Relaxed structures: P42/mnm RuO2(101) on I41/a SrWO4(101)

3 cells of RuO2(101) on 2 of SrWO4(101), with [10-1] along [010]; the film is strained by −0.7% and −2.9% in the plane and +1.7% along its normal. The learned potential PET-MAD placed the film on the substrate, for up to three pairs of terminations. DFT then relaxed up to 6 Å on each side of the interface, with the rest of the substrate held and the rest of the film rigid, and the same atoms of each slab alone.

The interface (124 O, 30 Ru, 16 Sr and 16 W atoms), relaxed in r2SCAN+rVV10:
186
Lattice="5.4062 0 0 0 13.0183 0 0 0 46.08" pbc="T T F"
O 1.64 5.988 7.096
O 4.343 12.498 7.096
Sr 2.766 1.385 7.384
Sr 0.063 7.894 7.384
O 3.358 3.723 7.503
O 0.655 10.232 7.503
O 0.711 2.721 8.02
O 3.414 9.23 8.02
W 2.703 5.18 8.262
W 0 11.689 8.262
O 4.085 6.29 8.581
O 1.382 12.8 8.581
O 4.141 1.232 9.373
O 1.438 7.742 9.373
W 0.012 2.464 9.618
W 2.715 8.973 9.618
O 1.876 4.801 9.818
O 4.579 11.311 9.818
O 4.622 3.887 10.351
O 1.919 10.396 10.351
O 1.317 1.89 10.697
O 4.02 8.399 10.697
Sr 5.405 6.247 10.82
Sr 2.702 12.756 10.82
Sr 2.703 3.59 12.051
Sr 0 10.099 12.051
O 4.134 1.473 12.163
O 1.431 7.982 12.163
O 3.48 5.978 12.534
O 0.777 12.487 12.534
O 0.777 5.083 12.942
O 3.48 11.592 12.942
W 0 0.896 13.28
W 2.703 7.406 13.28
O 1.272 2.118 13.577
O 3.975 8.628 13.577
O 4.134 3.49 14.213
O 1.431 10 14.213
W 0 4.712 14.51
W 2.703 11.222 14.51
O 4.629 0.526 14.848
O 1.926 7.035 14.848
O 4.629 6.14 15.257
O 1.926 12.649 15.257
O 1.272 4.136 15.627
O 3.975 10.645 15.627
Sr 2.703 2.019 15.739
Sr 0 8.528 15.739
Sr 2.703 5.835 16.969
Sr 0 12.344 16.969
O 4.134 3.718 17.081
O 1.431 10.227 17.081
O 0.777 1.714 17.451
O 3.48 8.223 17.451
O 3.48 0.819 17.86
O 0.777 7.328 17.86
W 0 3.142 18.198
W 2.703 9.651 18.198
O 1.272 4.364 18.495
O 3.975 10.873 18.495
O 4.134 5.735 19.131
O 1.431 12.245 19.131
W 2.703 0.448 19.428
W 0 6.957 19.428
O 4.629 2.771 19.766
O 1.926 9.28 19.766
O 1.926 1.876 20.175
O 4.629 8.385 20.175
O 3.969 12.882 20.537
O 1.256 6.377 20.552
Sr 2.714 4.248 20.696
Sr 0.002 10.766 20.659
Sr 0.022 1.606 21.895
Sr 2.753 8.107 21.87
O 1.372 12.484 21.942
O 4.061 5.939 22.061
O 3.488 10.431 22.3
O 0.795 4.012 22.375
O 3.514 2.95 22.943
O 0.813 9.632 22.91
W 2.688 11.872 22.994
W 0.033 5.45 23.105
O 3.981 0.054 23.279
O 1.332 6.684 23.327
O 1.35 1.474 24.152
O 4.406 7.814 24.166
W 2.757 2.517 24.503
W 0.232 9.068 24.51
O 2.018 11.547 24.581
O 4.84 5.049 24.708
O 2.181 3.997 25.303
Sr 2.725 6.352 25.274
Sr 5.335 12.728 25.292
O 4.756 10.282 25.46
O 3.877 1.635 25.595
O 1.621 8.642 25.564
O 0.897 2.659 27.177
O 0.941 6.887 27.2
O 3.649 7.516 27.182
O 0.921 11.459 27.219
O 3.631 11.971 27.151
O 3.635 3.302 27.373
Ru 2.021 8.296 27.822
Ru 4.75 10.627 27.829
Ru 4.735 1.979 27.922
Ru 2.023 3.924 27.919
Ru 2.114 12.655 27.949
Ru 4.784 6.246 27.96
O 0.433 9.185 28.612
O 3.136 9.729 28.607
O 0.426 0.545 28.693
O 3.134 1.057 28.724
O 0.406 4.822 28.715
O 3.102 5.401 28.696
O 1.909 7.587 29.642
O 4.599 11.352 29.632
O 4.633 2.659 29.742
O 1.896 3.222 29.712
O 4.587 7.041 29.692
O 1.883 11.884 29.692
Ru 0.306 8.402 30.442
Ru 3.008 10.521 30.437
Ru 2.999 1.861 30.498
Ru 0.295 4.046 30.501
Ru 2.98 6.218 30.468
Ru 0.282 12.715 30.461
O 4.109 0.528 31.287
O 1.401 1.021 31.288
O 4.101 4.885 31.286
O 1.404 5.381 31.286
O 4.117 9.218 31.27
O 1.416 9.706 31.272
O 0.141 7.541 32.249
O 2.846 11.383 32.247
O 2.841 2.71 32.272
O 0.141 3.2 32.281
O 2.836 7.061 32.259
O 0.132 11.866 32.25
Ru 1.256 1.869 33.068
Ru 3.959 4.037 33.066
Ru 1.256 6.208 33.068
Ru 3.959 8.377 33.066
Ru 1.256 10.547 33.068
Ru 3.959 12.716 33.066
O 2.369 0.539 33.875
O 5.083 1.031 33.873
O 2.369 4.879 33.875
O 5.083 5.37 33.873
O 2.369 9.218 33.875
O 5.083 9.71 33.873
O 1.085 2.718 34.84
O 3.788 3.192 34.838
O 1.085 7.058 34.84
O 3.788 7.532 34.838
O 1.085 11.397 34.84
O 3.788 11.871 34.838
Ru 4.918 1.891 35.667
Ru 2.213 4.021 35.666
Ru 4.918 6.23 35.667
Ru 2.213 8.36 35.666
Ru 4.918 10.57 35.667
Ru 2.213 12.7 35.666
O 0.641 0.553 36.46
O 3.345 1.015 36.46
O 0.641 4.893 36.46
O 3.345 5.354 36.46
O 0.641 9.232 36.46
O 3.345 9.694 36.46
O 4.756 2.754 37.431
O 2.05 3.153 37.43
O 4.756 7.093 37.431
O 2.05 7.492 37.43
O 4.756 11.432 37.431
O 2.05 11.832 37.43
Ru 3.166 1.764 38.228
Ru 0.463 4.144 38.225
Ru 3.166 6.103 38.228
Ru 0.463 8.484 38.225
Ru 3.166 10.443 38.228
Ru 0.463 12.823 38.225
O 4.382 0.61 39.001
O 1.678 0.967 39.003
O 4.382 4.949 39.001
O 1.678 5.307 39.003
O 4.382 9.288 39.001
O 1.678 9.646 39.003

The slab of I41/a SrWO4(101) alone (64 O, 16 Sr and 16 W atoms), relaxed in r2SCAN+rVV10:
96
Lattice="5.4062 0 0 0 13.0183 0 0 0 32" pbc="T T F"
O 1.64 5.988 6.734
O 4.343 12.498 6.734
Sr 2.766 1.385 7.022
Sr 0.063 7.894 7.022
O 3.358 3.723 7.141
O 0.655 10.232 7.141
O 0.711 2.721 7.658
O 3.414 9.23 7.658
W 2.703 5.18 7.9
W 0 11.689 7.9
O 4.085 6.29 8.219
O 1.382 12.8 8.219
O 4.141 1.232 9.011
O 1.438 7.742 9.011
W 0.012 2.464 9.256
W 2.715 8.973 9.256
O 1.876 4.801 9.456
O 4.579 11.311 9.456
O 4.622 3.887 9.989
O 1.919 10.396 9.989
O 1.317 1.89 10.335
O 4.02 8.399 10.335
Sr 5.405 6.247 10.459
Sr 2.702 12.756 10.459
Sr 2.703 3.59 11.689
Sr 0 10.099 11.689
O 4.134 1.473 11.801
O 1.431 7.982 11.801
O 3.48 5.978 12.171
O 0.777 12.487 12.171
O 0.777 5.083 12.58
O 3.48 11.592 12.58
W 0 0.896 12.918
W 2.703 7.406 12.918
O 1.272 2.118 13.215
O 3.975 8.628 13.215
O 4.134 3.49 13.851
O 1.431 10 13.851
W 0 4.712 14.148
W 2.703 11.222 14.148
O 4.629 0.526 14.486
O 1.926 7.035 14.486
O 4.629 6.14 14.895
O 1.926 12.649 14.895
O 1.272 4.136 15.265
O 3.975 10.645 15.265
Sr 2.703 2.019 15.377
Sr 0 8.528 15.377
Sr 2.703 5.835 16.607
Sr 0 12.344 16.607
O 4.134 3.718 16.719
O 1.431 10.227 16.719
O 0.777 1.714 17.09
O 3.48 8.223 17.09
O 3.48 0.819 17.498
O 0.777 7.328 17.498
W 0 3.142 17.836
W 2.703 9.651 17.836
O 1.272 4.364 18.133
O 3.975 10.873 18.133
O 4.134 5.735 18.769
O 1.431 12.245 18.769
W 2.703 0.448 19.066
W 0 6.957 19.066
O 4.629 2.771 19.404
O 1.926 9.28 19.404
O 1.926 1.876 19.813
O 4.629 8.385 19.813
O 1.262 6.373 20.18
O 3.965 12.882 20.18
Sr 2.707 4.254 20.324
Sr 0.004 10.763 20.324
Sr 0.003 1.599 21.513
Sr 2.707 8.108 21.513
O 4.094 5.962 21.659
O 1.391 12.471 21.659
O 0.79 3.955 22.019
O 3.493 10.463 22.019
O 3.535 3.036 22.53
O 0.833 9.546 22.53
W 5.401 5.387 22.738
W 2.697 11.896 22.738
O 3.973 0.113 22.982
O 1.271 6.623 22.981
O 1.318 1.556 23.767
O 4.023 8.065 23.767
W 2.702 2.662 24.08
W 0 9.172 24.08
O 4.698 5.128 24.335
O 1.995 11.637 24.335
O 2.055 4.126 24.835
O 4.758 10.635 24.835
Sr 2.643 6.465 24.972
Sr 5.345 12.974 24.972
O 3.764 1.862 25.253
O 1.063 8.373 25.252

The strained slab of P42/mnm RuO2(101) alone (60 O and 30 Ru atoms), relaxed in r2SCAN+rVV10:
90
Lattice="5.4062 0 0 0 13.0183 0 0 0 25.6" pbc="T T F"
O 0.851 2.765 6.875
O 3.553 3.118 6.875
O 0.851 7.105 6.875
O 3.553 7.457 6.875
O 0.851 11.444 6.875
O 3.553 11.797 6.875
Ru 4.772 1.967 7.643
Ru 2.069 3.918 7.643
Ru 4.772 6.306 7.643
Ru 2.069 8.258 7.643
Ru 4.772 10.646 7.643
Ru 2.069 12.597 7.642
O 0.468 0.571 8.436
O 3.171 0.975 8.436
O 0.468 4.91 8.436
O 3.171 5.314 8.436
O 0.468 9.249 8.436
O 3.171 9.654 8.436
O 4.555 2.722 9.402
O 1.852 3.163 9.402
O 4.555 7.061 9.402
O 1.852 7.503 9.402
O 4.555 11.4 9.402
O 1.852 11.842 9.401
Ru 2.996 1.843 10.2
Ru 0.293 4.042 10.2
Ru 2.996 6.182 10.2
Ru 0.293 8.382 10.2
Ru 2.996 10.521 10.2
Ru 0.293 12.721 10.2
O 4.125 0.546 11.03
O 1.422 0.999 11.03
O 4.125 4.885 11.03
O 1.422 5.338 11.03
O 4.125 9.225 11.03
O 1.422 9.678 11.03
O 2.837 2.712 11.987
O 0.134 3.174 11.987
O 2.837 7.051 11.987
O 0.134 7.513 11.987
O 2.837 11.39 11.987
O 0.134 11.852 11.987
Ru 1.261 1.857 12.804
Ru 3.964 4.026 12.802
Ru 1.261 6.197 12.804
Ru 3.964 8.365 12.802
Ru 1.261 10.536 12.804
Ru 3.964 12.705 12.802
O 2.375 0.528 13.61
O 5.088 1.02 13.608
O 2.375 4.867 13.61
O 5.088 5.359 13.608
O 2.375 9.207 13.61
O 5.088 9.699 13.608
O 1.091 2.707 14.575
O 3.794 3.181 14.574
O 1.091 7.046 14.575
O 3.794 7.52 14.574
O 1.091 11.386 14.575
O 3.794 11.86 14.574
Ru 4.923 1.879 15.403
Ru 2.219 4.01 15.402
Ru 4.923 6.219 15.403
Ru 2.219 8.349 15.402
Ru 4.923 10.558 15.403
Ru 2.219 12.688 15.402
O 0.646 0.542 16.195
O 3.35 1.003 16.196
O 0.646 4.882 16.195
O 3.35 5.343 16.196
O 0.646 9.221 16.195
O 3.35 9.682 16.196
O 4.761 2.742 17.167
O 2.055 3.142 17.165
O 4.761 7.082 17.167
O 2.055 7.481 17.165
O 4.761 11.421 17.167
O 2.055 11.821 17.165
Ru 3.171 1.752 17.964
Ru 0.468 4.133 17.96
Ru 3.171 6.092 17.964
Ru 0.468 8.473 17.96
Ru 3.171 10.431 17.964
Ru 0.468 12.812 17.96
O 4.388 0.598 18.736
O 1.684 0.956 18.738
O 4.388 4.938 18.736
O 1.684 5.295 18.738
O 4.388 9.277 18.736
O 1.684 9.635 18.738
